Relaxed structures: Ni(111) on Sb2O3(100) (valentinite structure)

The metal film is strained to fit the substrate, and the learned potential PET-MAD placed it. DFT then relaxed the substrate's upper half and the film's two nearest planes, with the rest of the film rigid.

The substrate's slab alone (48 O and 32 Sb atoms), relaxed in r2SCAN+rVV10:
80
Lattice="0 -10.7791 0 12.3666 -5.3895 0 0 0 28.2163" pbc="T T F"
Sb 4.561 -12.497 5.5
Sb 1.617 -9.803 5.501
Sb 4.561 -7.107 5.5
Sb 1.617 -4.413 5.501
O 5.505 -8.781 6.046
O 0.673 -6.086 6.047
O 5.505 -3.391 6.046
O 0.673 -0.697 6.047
O 3.236 -10.612 6.309
O 2.942 -7.917 6.309
O 3.236 -5.222 6.309
O 2.942 -2.528 6.309
O 5.448 -11.584 7.039
O 0.732 -8.891 7.042
O 5.448 -6.195 7.039
O 0.732 -3.501 7.042
Sb 4.716 -9.78 7.525
Sb 1.462 -7.085 7.527
Sb 4.716 -4.391 7.525
Sb 1.462 -1.696 7.527
Sb 10.789 -14.452 7.853
Sb 7.758 -11.757 7.855
Sb 10.789 -9.063 7.853
Sb 7.758 -6.367 7.855
O 11.65 -12.68 8.399
O 6.896 -9.985 8.401
O 11.65 -7.29 8.399
O 6.896 -4.596 8.401
O 9.285 -13.576 8.913
O 9.261 -10.881 8.916
O 9.285 -8.186 8.913
O 9.261 -5.492 8.916
O 11.642 -15.383 9.392
O 6.905 -12.688 9.393
O 11.642 -9.993 9.392
O 6.905 -7.298 9.393
Sb 10.791 -11.743 9.948
Sb 7.759 -9.048 9.948
Sb 10.791 -6.353 9.948
Sb 7.759 -3.658 9.948
Sb 4.569 -12.512 10.379
Sb 1.623 -9.814 10.388
Sb 4.559 -7.127 10.376
Sb 1.617 -4.419 10.379
O 5.445 -8.868 10.924
O 0.729 -6.163 10.92
O 5.448 -3.477 10.921
O 0.732 -0.776 10.932
O 3.128 -10.684 11.425
O 3.038 -7.991 11.395
O 3.131 -5.297 11.399
O 3.045 -2.602 11.394
O 5.471 -11.594 11.923
O 0.708 -8.887 11.917
O 5.46 -6.206 11.915
O 0.714 -3.503 11.921
Sb 4.652 -9.813 12.482
Sb 1.541 -7.105 12.468
Sb 4.638 -4.42 12.471
Sb 1.55 -1.719 12.477
Sb 10.912 -14.492 12.728
Sb 7.628 -6.422 12.728
Sb 7.651 -11.806 12.754
Sb 10.918 -9.101 12.752
O 11.622 -12.679 13.237
O 6.922 -9.994 13.244
O 6.911 -4.61 13.226
O 11.639 -7.298 13.258
O 9.407 -13.665 13.925
O 9.128 -5.578 13.916
O 9.117 -10.969 13.992
O 9.434 -8.273 13.977
O 11.674 -15.487 14.219
O 6.861 -12.809 14.234
O 11.692 -10.106 14.239
O 6.87 -7.415 14.226
Sb 10.745 -11.773 14.786
Sb 7.817 -9.08 14.785
Sb 10.718 -6.377 14.773
Sb 7.819 -3.705 14.762

The substrate's slab alone (48 O and 32 Sb atoms), relaxed in r2SCAN+rVV10:
80
Lattice="0 -10.7791 0 12.3666 -5.3895 0 0 0 28.2163" pbc="T T F"
Sb 4.561 -12.497 5.5
Sb 1.617 -9.803 5.501
Sb 4.561 -7.107 5.5
Sb 1.617 -4.413 5.501
O 5.505 -8.781 6.046
O 0.673 -6.086 6.047
O 5.505 -3.391 6.046
O 0.673 -0.697 6.047
O 3.236 -10.612 6.309
O 2.942 -7.917 6.309
O 3.236 -5.222 6.309
O 2.942 -2.528 6.309
O 5.448 -11.584 7.039
O 0.732 -8.891 7.042
O 5.448 -6.195 7.039
O 0.732 -3.501 7.042
Sb 4.716 -9.78 7.525
Sb 1.462 -7.085 7.527
Sb 4.716 -4.391 7.525
Sb 1.462 -1.696 7.527
Sb 10.789 -14.452 7.853
Sb 7.758 -11.757 7.855
Sb 10.789 -9.063 7.853
Sb 7.758 -6.367 7.855
O 11.65 -12.68 8.399
O 6.896 -9.985 8.401
O 11.65 -7.29 8.399
O 6.896 -4.596 8.401
O 9.285 -13.576 8.913
O 9.261 -10.881 8.916
O 9.285 -8.186 8.913
O 9.261 -5.492 8.916
O 11.642 -15.383 9.392
O 6.905 -12.688 9.393
O 11.642 -9.993 9.392
O 6.905 -7.298 9.393
Sb 10.791 -11.743 9.948
Sb 7.759 -9.048 9.948
Sb 10.791 -6.353 9.948
Sb 7.759 -3.658 9.948
Sb 4.562 -12.509 10.38
Sb 1.619 -9.812 10.378
Sb 4.562 -7.12 10.38
Sb 1.619 -4.423 10.378
O 5.448 -8.861 10.925
O 0.732 -6.166 10.921
O 5.448 -3.472 10.925
O 0.732 -0.776 10.921
O 3.138 -10.684 11.398
O 3.041 -7.989 11.396
O 3.138 -5.295 11.398
O 3.041 -2.6 11.396
O 5.468 -11.59 11.922
O 0.71 -8.893 11.918
O 5.468 -6.2 11.922
O 0.71 -3.503 11.918
Sb 4.641 -9.807 12.475
Sb 1.541 -7.111 12.472
Sb 4.641 -4.418 12.475
Sb 1.541 -1.721 12.472
Sb 10.907 -14.491 12.742
Sb 7.639 -11.798 12.743
Sb 10.907 -9.101 12.742
Sb 7.639 -6.408 12.743
O 11.627 -12.68 13.235
O 6.917 -9.988 13.238
O 11.627 -7.291 13.235
O 6.917 -4.598 13.238
O 9.427 -13.654 13.966
O 9.117 -10.96 13.968
O 9.427 -8.265 13.966
O 9.117 -5.57 13.968
O 11.682 -15.493 14.227
O 6.863 -12.8 14.229
O 11.682 -10.104 14.227
O 6.863 -7.411 14.229
Sb 10.733 -11.772 14.777
Sb 7.813 -9.079 14.778
Sb 10.733 -6.383 14.777
Sb 7.813 -3.689 14.778

The strained film alone (96 Ni atoms), relaxed in r2SCAN+rVV10:
96
Lattice="0 -10.7791 0 12.3666 -5.3895 0 0 0 28.2163" pbc="T T F"
Ni 11.411 -15.06 17.137
Ni 7.289 -13.263 17.137
Ni 9.865 -13.038 17.137
Ni 3.167 -11.466 17.137
Ni 5.743 -11.242 17.137
Ni 8.319 -11.017 17.137
Ni 10.896 -10.793 17.137
Ni 1.621 -9.445 17.137
Ni 4.197 -9.221 17.137
Ni 6.773 -8.996 17.137
Ni 9.35 -8.772 17.137
Ni 11.926 -8.547 17.137
Ni 0.075 -7.424 17.137
Ni 2.651 -7.2 17.137
Ni 5.228 -6.975 17.137
Ni 7.804 -6.751 17.137
Ni 10.38 -6.526 17.137
Ni 1.105 -5.179 17.137
Ni 3.682 -4.954 17.137
Ni 6.258 -4.729 17.137
Ni 8.835 -4.505 17.137
Ni 2.136 -2.933 17.137
Ni 4.712 -2.708 17.137
Ni 0.59 -0.912 17.137
Ni 10.062 -14.483 19.078
Ni 5.94 -12.686 19.078
Ni 8.516 -12.462 19.078
Ni 11.092 -12.237 19.078
Ni 1.817 -10.89 19.078
Ni 4.394 -10.665 19.078
Ni 6.97 -10.441 19.078
Ni 9.547 -10.216 19.078
Ni 12.123 -9.992 19.078
Ni 0.272 -8.869 19.078
Ni 2.848 -8.644 19.078
Ni 5.424 -8.42 19.078
Ni 8.001 -8.195 19.078
Ni 10.577 -7.971 19.078
Ni 1.302 -6.623 19.078
Ni 3.879 -6.399 19.078
Ni 6.455 -6.174 19.078
Ni 9.031 -5.95 19.078
Ni 11.608 -5.725 19.078
Ni 2.333 -4.378 19.078
Ni 4.909 -4.153 19.078
Ni 7.485 -3.928 19.078
Ni 0.787 -2.357 19.078
Ni 3.363 -2.132 19.078
Ni 8.711 -13.91 21.028
Ni 11.288 -13.686 21.028
Ni 4.589 -12.114 21.028
Ni 7.166 -11.889 21.028
Ni 9.742 -11.665 21.028
Ni 12.318 -11.44 21.028
Ni 0.467 -10.317 21.028
Ni 3.043 -10.093 21.028
Ni 5.62 -9.868 21.028
Ni 8.196 -9.643 21.028
Ni 10.772 -9.419 21.028
Ni 1.497 -8.072 21.028
Ni 4.074 -7.847 21.028
Ni 6.65 -7.622 21.028
Ni 9.227 -7.398 21.028
Ni 11.803 -7.173 21.028
Ni 2.528 -5.826 21.028
Ni 5.104 -5.601 21.028
Ni 7.681 -5.377 21.028
Ni 10.257 -5.152 21.028
Ni 0.982 -3.805 21.028
Ni 3.559 -3.58 21.028
Ni 6.135 -3.356 21.028
Ni 2.013 -1.559 21.028
Ni 11.459 -15.108 23.029
Ni 7.337 -13.311 23.029
Ni 9.914 -13.087 23.029
Ni 3.215 -11.515 23.029
Ni 5.791 -11.29 23.029
Ni 8.368 -11.066 23.029
Ni 10.944 -10.841 23.029
Ni 1.669 -9.494 23.029
Ni 4.246 -9.269 23.029
Ni 6.822 -9.045 23.029
Ni 9.398 -8.82 23.029
Ni 11.975 -8.596 23.029
Ni 0.123 -7.473 23.029
Ni 2.7 -7.248 23.029
Ni 5.276 -7.024 23.029
Ni 7.853 -6.799 23.029
Ni 10.429 -6.574 23.029
Ni 1.154 -5.227 23.029
Ni 3.73 -5.002 23.029
Ni 6.307 -4.778 23.029
Ni 8.883 -4.553 23.029
Ni 2.184 -2.981 23.029
Ni 4.761 -2.757 23.029
Ni 0.639 -0.96 23.029
